Relaxed structures: Pca21 PtGeSe(010) on Pm-3m BaSnO3(100)

1 cell of PtGeSe(010) on 2 of BaSnO3(100), with [100] along [011]; the film is strained by −3.0% and −3.4% in the plane and +2.3% along its normal. The learned potential PET-MAD placed the film on the substrate, for up to three pairs of terminations. DFT then relaxed up to 6 Å on each side of the interface, with the rest of the substrate held and the rest of the film rigid, and the same atoms of each slab alone.

The interface (10 Ba, 16 Ge, 30 O, 16 Pt, 16 Se and 10 Sn atoms), relaxed in r2SCAN+rVV10:
98
Lattice="4.1233 4.1233 0 -4.1233 4.1233 0 0 0 60.48" pbc="T T F"
O 2.059 2.06 7.934
O 2.059 6.183 7.934
Ba -4.122 4.122 8.058
Ba 0.001 4.122 8.058
O 0 2.06 9.994
O -2.061 4.122 9.995
O 2.062 4.122 9.995
Sn -2.063 6.183 9.973
O 0 6.183 9.994
Sn 2.061 6.183 9.973
O -2.063 2.062 12.044
O 2.061 2.062 12.044
Ba -0.003 4.12 12.073
Ba 4.121 4.12 12.073
Sn -2.062 2.062 14.107
O 0 2.062 14.107
Sn 2.062 2.062 14.107
O -2.062 4.123 14.107
O 2.062 4.123 14.107
O 0 6.185 14.107
Ba 0 0 16.169
O -2.062 2.062 16.169
O 2.062 2.062 16.169
Ba 0 4.123 16.169
Sn -2.062 2.062 18.23
O 0 2.062 18.23
Sn 2.062 2.062 18.23
O -2.062 4.123 18.23
O 2.062 4.123 18.23
O 0 6.185 18.23
Ba 0 0 20.292
O -2.062 2.062 20.292
O 2.062 2.062 20.292
Ba 0 4.123 20.292
Sn -2.054 2.064 22.346
O 0.003 2.061 22.319
O -2.06 4.121 22.319
Sn -2.064 6.178 22.346
O 2.066 4.121 22.383
O 0.003 6.181 22.383
O -1.989 2.119 24.403
Ba 0.008 4.123 24.446
O -2.118 6.114 24.403
Ba 0.002 8.24 24.446
O 2.056 4.112 26.348
O 0.012 6.192 26.347
Sn -2.051 2.063 26.425
Sn -2.062 6.176 26.425
O 0.007 2.034 26.579
O -2.033 4.118 26.578
Se 1.83 5.543 29.163
Se -1.409 6.427 29.162
Pt -0.271 0.285 30.06
Pt -0.275 4.406 30.06
Ge 0.841 2.354 30.691
Ge -2.343 3.293 30.692
Ge 2.882 4.406 32.264
Ge -0.271 5.375 32.264
Pt 1.83 2.345 32.96
Pt 1.79 6.428 32.961
Se -0.261 3.459 33.768
Se -3.448 4.395 33.769
Se 1.813 5.52 35.421
Se -1.385 6.447 35.417
Pt -0.215 0.276 36.219
Pt -0.266 4.343 36.218
Ge 0.853 2.323 36.959
Ge -2.319 3.282 36.964
Ge 2.915 4.385 38.46
Ge -0.257 5.345 38.456
Pt 1.846 2.338 39.2
Pt 1.798 6.405 39.202
Se -0.249 3.46 40
Se -3.446 4.383 40
Se 1.813 5.52 41.654
Se -1.385 6.447 41.651
Pt -0.215 0.276 42.453
Pt -0.266 4.343 42.451
Ge 0.853 2.323 43.193
Ge -2.319 3.282 43.197
Ge 2.915 4.385 44.693
Ge -0.257 5.345 44.69
Pt 1.846 2.338 45.434
Pt 1.798 6.405 45.436
Se -0.249 3.46 46.233
Se -3.446 4.383 46.234
Se 1.797 5.519 47.884
Se -1.386 6.462 47.882
Pt -0.235 0.291 48.686
Pt -0.28 4.369 48.685
Ge 0.826 2.352 49.395
Ge -2.342 3.31 49.396
Ge 2.909 4.424 50.988
Ge -0.286 5.351 50.99
Pt 1.763 2.347 51.593
Pt -2.333 2.375 51.593
Se -0.247 3.509 52.561
Se -3.501 4.381 52.561

The strained slab of Pca21 PtGeSe(010) alone (16 Ge, 16 Pt and 16 Se atoms), relaxed in r2SCAN+rVV10:
48
Lattice="4.1233 4.1233 0 -4.1233 4.1233 0 0 0 38.4" pbc="T T F"
Se 1.867 5.53 7.451
Se -1.398 6.389 7.451
Pt -0.241 4.401 8.444
Pt 3.854 4.373 8.443
Ge 0.884 2.33 9.044
Ge -2.321 3.248 9.044
Ge 2.897 4.385 10.642
Ge -0.252 5.359 10.642
Pt 1.847 2.321 11.33
Pt 1.812 6.409 11.331
Se -0.241 3.438 12.141
Se -3.429 4.374 12.141
Se 1.836 5.497 13.794
Se -1.362 6.425 13.79
Pt -0.193 0.253 14.592
Pt -0.244 4.32 14.591
Ge 0.875 2.3 15.332
Ge -2.297 3.259 15.337
Ge 2.937 4.362 16.833
Ge -0.234 5.322 16.829
Pt 1.868 2.316 17.573
Pt 1.82 6.382 17.575
Se -0.226 3.437 18.373
Se -3.423 4.361 18.373
Se 1.836 5.497 20.027
Se -1.362 6.425 20.024
Pt -0.193 0.253 20.826
Pt -0.244 4.32 20.824
Ge 0.875 2.3 21.566
Ge -2.297 3.259 21.57
Ge 2.937 4.362 23.066
Ge -0.234 5.322 23.063
Pt 1.868 2.316 23.806
Pt 1.82 6.382 23.809
Se -0.226 3.437 24.606
Se -3.423 4.361 24.607
Se 1.82 5.496 26.257
Se -1.363 6.439 26.255
Pt -0.212 0.268 27.059
Pt -0.258 4.346 27.058
Ge 0.848 2.329 27.768
Ge -2.319 3.287 27.768
Ge 2.932 4.401 29.361
Ge -0.263 5.328 29.363
Pt 1.786 2.324 29.966
Pt -2.311 2.352 29.966
Se -0.224 3.486 30.934
Se -3.478 4.358 30.934

The interface (10 Ba, 16 Ge, 30 O, 16 Pt, 16 Se and 10 Sn atoms), relaxed in r2SCAN+rVV10:
98
Lattice="4.1233 4.1233 0 -4.1233 4.1233 0 0 0 60.48" pbc="T T F"
O -0.001 2.059 7.794
Sn 2.06 2.06 7.812
O -2.059 4.122 7.793
O 2.064 4.122 7.793
O -0.001 6.182 7.794
Sn 2.06 6.184 7.812
Ba -0.002 4.12 9.785
O -2.062 6.184 9.838
O 2.062 6.184 9.838
Ba -0.002 8.243 9.785
O 0.001 2.061 11.894
O -2.059 4.122 11.895
O 2.064 4.122 11.895
Sn -2.061 6.183 11.9
O 0.001 6.184 11.894
Sn 2.062 6.183 11.9
Ba 0 0 13.955
O -2.062 2.062 13.955
O 2.062 2.062 13.955
Ba 0 4.123 13.955
Sn -2.062 2.062 16.016
O 0 2.062 16.016
Sn 2.062 2.062 16.016
O -2.062 4.123 16.016
O 2.062 4.123 16.016
O 0 6.185 16.016
Ba 0 0 18.078
O -2.062 2.062 18.078
O 2.062 2.062 18.078
Ba 0 4.123 18.078
Sn -2.062 2.062 20.14
O 0 2.062 20.14
Sn 2.062 2.062 20.14
O -2.062 4.123 20.14
O 2.062 4.123 20.14
O 0 6.185 20.14
Ba -4.122 4.123 22.181
Ba 0.001 4.123 22.186
O -2.057 6.186 22.197
O 2.06 6.183 22.197
O 0.004 2.057 24.241
O -2.049 4.124 24.237
O 2.047 4.122 24.243
Sn -2.06 2.063 24.27
Sn -2.059 6.184 24.275
O 0.002 6.194 24.254
Ba -0.003 0.012 26.179
Ba 0.001 4.125 26.225
O -2.044 2.061 26.3
O -2.065 6.174 26.314
Se -2.65 3.431 29.222
Se 2.318 4.29 29.226
Pt -0.667 2.267 30.193
Pt -0.652 6.416 30.192
Ge 0.467 4.35 30.812
Ge -2.727 5.27 30.803
Ge -1.631 2.291 32.399
Ge -0.661 7.386 32.393
Pt -2.721 4.314 33.09
Pt 1.44 4.352 33.091
Se 0.288 2.28 33.9
Se -0.651 5.469 33.899
Se 2.352 4.335 35.549
Se -2.696 3.408 35.553
Pt -0.601 2.287 36.352
Pt -0.652 6.354 36.35
Ge 0.467 4.334 37.092
Ge -2.705 5.293 37.096
Ge -1.594 2.273 38.592
Ge -0.643 7.356 38.589
Pt -2.712 4.293 39.335
Pt 1.46 4.35 39.332
Se 0.291 2.272 40.133
Se -0.635 5.471 40.132
Se -2.696 3.408 41.787
Se 2.352 4.335 41.783
Pt -0.601 2.287 42.585
Pt -0.652 6.354 42.584
Ge 0.467 4.334 43.325
Ge -2.705 5.293 43.33
Ge -1.594 2.273 44.825
Ge -0.643 7.356 44.822
Pt -2.712 4.293 45.568
Pt 1.46 4.35 45.566
Se 0.291 2.272 46.366
Se -0.635 5.471 46.366
Se -2.712 3.407 48.016
Se 2.352 4.35 48.014
Pt -0.621 2.303 48.818
Pt -0.666 6.381 48.818
Ge 0.44 4.364 49.528
Ge -2.728 5.321 49.528
Ge -1.6 2.312 51.12
Ge -0.672 7.362 51.122
Pt -2.719 4.386 51.726
Pt 1.377 4.358 51.725
Se 0.237 2.269 52.693
Se -0.633 5.521 52.694
